Relaxed structures from a DFT study of one Ti atom on free-standing pristine monolayer 1T-ZrS2

They can include metastable forms and reference structures, such as a clean host or a free molecule. Learned potentials proposed many of the starting structures, and made any amorphous part.

A slab (S32TiZr16), relaxed in r2SCAN+rVV10:
49
Lattice="14.7135 0 0 -7.3568 12.7423 0 0 0 17" pbc="T T F"
S 0.933 2.668 6.609
S 4.617 2.654 6.65
S 11.942 2.669 6.624
S 6.447 5.825 6.65
S -2.755 9.023 6.644
S 4.593 9.008 6.609
S 8.3 9.01 6.609
S -4.573 12.198 6.608
S 2.74 12.215 6.624
S 6.452 12.202 6.617
S 8.263 2.662 6.651
S -0.915 5.835 6.658
S 2.767 5.836 6.657
S 10.104 5.828 6.662
S 0.926 9.024 6.657
S -0.915 12.227 6.662
Zr -0.921 1.632 7.989
Zr 2.776 1.592 8.047
Zr 10.058 1.626 8.047
Zr 6.447 7.949 8.048
Zr 4.563 11.13 7.991
Zr 6.415 1.588 8.129
Zr -2.764 4.798 8.091
Zr 0.931 4.778 8.103
Zr 4.587 4.784 8.119
Zr 8.269 4.8 8.129
Zr -0.925 7.967 8.087
Zr 2.765 7.954 8.102
Zr 10.098 7.978 8.069
Zr -6.431 11.146 8.056
Zr 0.9 11.144 8.091
Zr -2.78 11.157 8.068
S 4.579 0.526 9.547
S 8.291 0.532 9.538
S -0.924 3.68 9.522
S 2.752 3.71 9.539
S 10.122 3.703 9.538
S -2.763 6.904 9.527
S 0.918 6.903 9.537
S 4.6 6.911 9.539
S 8.271 6.921 9.548
S -4.618 10.099 9.537
S -0.924 10.09 9.527
S 2.787 10.109 9.522
S 11.93 0.546 9.569
S 0.954 0.574 9.572
S 6.433 3.719 9.559
S 6.417 10.036 9.572
Ti 6.451 12.203 10.392

A slab (S32TiZr16), relaxed in r2SCAN+rVV10:
49
Lattice="14.7135 0 0 -7.3568 12.7423 0 0 0 17" pbc="T T F"
S 8.274 8.949 6.518
S -4.533 12.251 6.518
S 6.367 12.251 6.518
S 0.918 2.666 6.631
S 4.651 2.67 6.645
S 11.897 2.67 6.645
S 6.45 5.786 6.645
S 10.098 5.787 6.645
S -2.751 9.022 6.631
S 4.587 9.022 6.631
S -0.882 12.253 6.646
S 2.717 12.253 6.646
S 8.274 2.656 6.707
S -0.933 5.835 6.66
S 2.768 5.835 6.66
S 0.918 9.04 6.66
Zr 8.274 11.151 7.799
Zr 2.814 1.612 7.988
Zr 13.735 1.612 7.988
Zr 6.448 7.907 7.988
Zr 10.101 7.906 7.988
Zr -2.716 11.191 7.989
Zr 4.551 11.191 7.989
Zr -2.746 4.788 8.13
Zr 0.917 4.777 8.096
Zr 4.581 4.788 8.131
Zr -0.925 7.967 8.096
Zr 2.76 7.967 8.097
Zr 0.917 11.133 8.131
Zr 6.449 1.602 8.167
Zr 10.099 1.602 8.166
Zr 8.274 4.763 8.166
S 0.918 0.527 9.514
S 4.551 0.506 9.517
S 11.997 0.507 9.517
S -0.915 3.685 9.525
S 2.75 3.684 9.525
S -2.787 6.925 9.525
S 0.918 6.903 9.534
S 4.622 6.925 9.525
S 8.274 6.955 9.517
S -4.604 10.091 9.513
S -0.954 10.1 9.526
S 2.788 10.1 9.526
S 6.439 10.091 9.514
S 8.274 0.524 9.597
S 6.428 3.722 9.597
S 10.121 3.722 9.597
Ti -6.439 11.15 10.482

A slab (S32TiZr16), relaxed in r2SCAN+rVV10:
49
Lattice="14.7135 0 0 -7.3568 12.7423 0 0 0 17" pbc="T T F"
S 0.901 2.605 6.617
S 4.614 2.615 6.625
S 11.925 2.598 6.609
S -0.937 5.81 6.611
S 2.767 5.811 6.625
S 8.262 8.968 6.648
S -4.597 12.149 6.609
S 2.749 12.166 6.645
S 6.407 12.152 6.608
S 8.267 2.627 6.665
S 6.447 5.804 6.651
S 10.094 5.795 6.651
S -2.77 8.979 6.657
S 0.91 8.978 6.658
S 4.605 8.97 6.662
S -0.93 12.167 6.659
Zr 2.79 1.53 7.987
Zr 11.934 4.735 8.049
Zr 0.916 4.775 7.993
Zr 4.651 4.769 8.046
Zr 8.263 11.091 8.047
Zr 6.454 1.543 8.095
Zr 13.785 1.546 8.056
Zr 10.134 1.558 8.07
Zr 8.295 4.731 8.13
Zr -0.935 7.919 8.104
Zr 2.761 7.94 8.091
Zr 6.442 7.942 8.129
Zr 10.123 7.928 8.118
Zr -2.768 11.095 8.104
Zr 0.92 11.107 8.088
Zr 4.612 11.12 8.067
S 4.563 0.51 9.522
S 8.277 0.49 9.528
S 11.972 0.499 9.537
S 6.418 3.675 9.538
S 10.131 3.668 9.549
S 0.92 6.823 9.523
S 4.588 6.845 9.537
S -2.757 6.853 9.541
S -0.922 10.045 9.539
S 2.76 10.046 9.527
S -4.605 10.054 9.539
S 6.438 10.064 9.547
S 0.936 0.438 9.571
S -0.959 3.715 9.573
S 2.78 3.687 9.569
S 8.277 6.861 9.559
Ti 0.902 2.603 10.392

A slab (S32TiZr16, net moment 2 μB), relaxed in r2SCAN+rVV10:
49
Lattice="14.7135 0 0 -7.3568 12.7423 0 0 0 17" pbc="T T F"
S 0.915 2.717 6.903
S 4.598 2.657 6.856
S 8.273 2.657 6.856
S 11.955 2.718 6.903
S -0.921 5.84 6.934
S 6.435 5.839 6.856
S 2.739 5.852 6.91
S 10.132 5.852 6.91
S -2.763 9.028 6.934
S 0.919 9.028 6.934
S 4.541 8.998 6.904
S 8.329 8.998 6.903
S -4.548 12.179 6.904
S -0.922 12.192 6.91
S 2.705 12.179 6.903
S 6.436 12.212 7.47
Zr 2.775 1.604 8.322
Zr 6.435 1.605 8.312
Zr 10.096 1.604 8.321
Zr 4.605 4.774 8.313
Zr 8.265 4.774 8.312
Zr 6.436 7.944 8.322
Zr -0.921 7.965 8.327
Zr -0.922 1.818 8.387
Zr 0.946 4.808 8.378
Zr 11.925 4.808 8.379
Zr 2.747 7.927 8.378
Zr 10.124 7.927 8.378
Zr -6.246 11.039 8.388
Zr 4.402 11.039 8.387
Zr -2.723 11.161 8.378
Zr 0.879 11.161 8.378
S 4.623 0.553 9.784
S 8.248 0.553 9.784
S 2.789 3.73 9.784
S 6.435 3.717 9.76
S 10.082 3.73 9.784
S -2.748 6.911 9.82
S 0.905 6.911 9.82
S 4.601 6.87 9.784
S 8.269 6.869 9.784
S -0.921 10.074 9.82
S 1.052 0.609 9.869
S 11.819 0.609 9.869
S -0.921 3.79 9.899
S 6.435 9.934 9.869
S -4.537 10.052 9.9
S 2.694 10.052 9.899
Ti 6.435 12.212 10.144

A slab (S32TiZr16, net moment 2 μB), relaxed in r2SCAN+rVV10:
49
Lattice="14.7135 0 0 -7.3568 12.7423 0 0 0 17" pbc="T T F"
S 6.259 12.425 6.384
S 11.361 3.024 6.463
S 2.533 12.312 6.691
S 4.678 8.905 6.819
S -0.862 5.79 6.922
S 0.917 8.987 6.894
S 8.033 2.76 7.073
S 2.774 5.69 7.068
S 9.899 5.976 7.051
S 6.363 5.848 7.156
S -2.8 9.063 7.183
S -1.101 12.243 7.173
S 1.111 2.275 7.358
S 4.464 2.534 7.412
Zr 13.353 2.091 7.459
S 8.445 9.201 7.467
Zr 4.517 11.251 7.803
S -4.888 12.07 7.773
Zr 10.011 1.681 8.225
Zr 11.841 4.913 8.301
Zr 2.791 7.98 8.318
Zr 0.932 11.141 8.306
Zr -0.88 7.934 8.385
Ti 14.702 0.003 8.501
Zr 0.896 4.757 8.534
Zr 6.461 7.99 8.469
Zr 8.235 4.807 8.609
Zr 6.427 1.603 8.689
Zr 4.567 4.768 8.674
Zr -4.499 7.827 8.717
Zr -2.652 11.063 8.775
S 12.241 0.677 9.227
Zr 2.837 1.494 9.197
S -1.089 3.543 9.54
Zr -6 10.663 9.544
S 2.887 10.207 9.592
S 6.24 10.47 9.641
S 8.451 0.499 9.823
S 10.153 3.679 9.826
S 0.991 6.899 9.841
S -2.542 6.774 9.949
S 4.577 7.051 9.927
S -0.681 9.983 9.927
S 6.435 3.757 10.105
S 8.211 6.95 10.084
S 2.676 3.839 10.178
S 4.818 0.435 10.307
S -4.012 9.725 10.543
S 1.096 0.319 10.616

A slab (S32TiZr16, net moment 2 μB), relaxed in r2SCAN+rVV10:
49
Lattice="14.7135 0 0 -7.3568 12.7423 0 0 0 17" pbc="T T F"
S 10.086 5.272 6.306
S 8.376 8.83 6.372
S 6.362 5.692 6.608
S 4.511 9.149 6.639
S 11.846 2.531 6.774
S 2.722 5.901 6.792
S -0.923 5.989 6.761
S 8.151 2.496 6.883
S 0.782 9.137 6.896
S 2.642 12.22 6.859
S 0.977 2.7 6.973
S 6.484 12.413 6.958
S 4.474 2.569 7.075
S -1.138 12.218 7.237
S -3.003 9.428 7.268
Zr 10.238 7.395 7.377
Zr 6.435 7.912 7.739
S -4.971 12.063 7.77
Zr -2.685 4.673 8.094
Zr 8.245 4.676 8.109
Zr 4.526 11.24 8.134
Zr 4.552 4.828 8.239
Zr 2.731 8.038 8.186
Zr 10.096 1.613 8.34
Zr 0.879 4.876 8.267
Zr -1.008 1.883 8.352
Zr -0.994 8.002 8.384
Zr 0.851 11.199 8.445
Zr 6.391 1.626 8.547
Zr 2.654 1.749 8.704
Zr -5.586 9.743 8.715
Ti 7.663 12.096 8.925
Zr -2.746 11.282 9.124
S 8.467 7.076 9.173
S -3.012 6.871 9.392
S 6.655 10.029 9.443
S 4.737 7.05 9.488
S 10.084 3.784 9.622
S 11.957 0.504 9.745
S 6.473 3.924 9.729
S 0.928 7.027 9.71
S 2.87 10.111 9.697
S -0.978 4.01 9.786
S 2.733 4.016 9.843
S 8.31 0.572 9.883
S -0.765 10.009 10.025
S 4.582 0.839 10.173
S 0.718 1.171 10.247
S -4.272 10.178 10.694
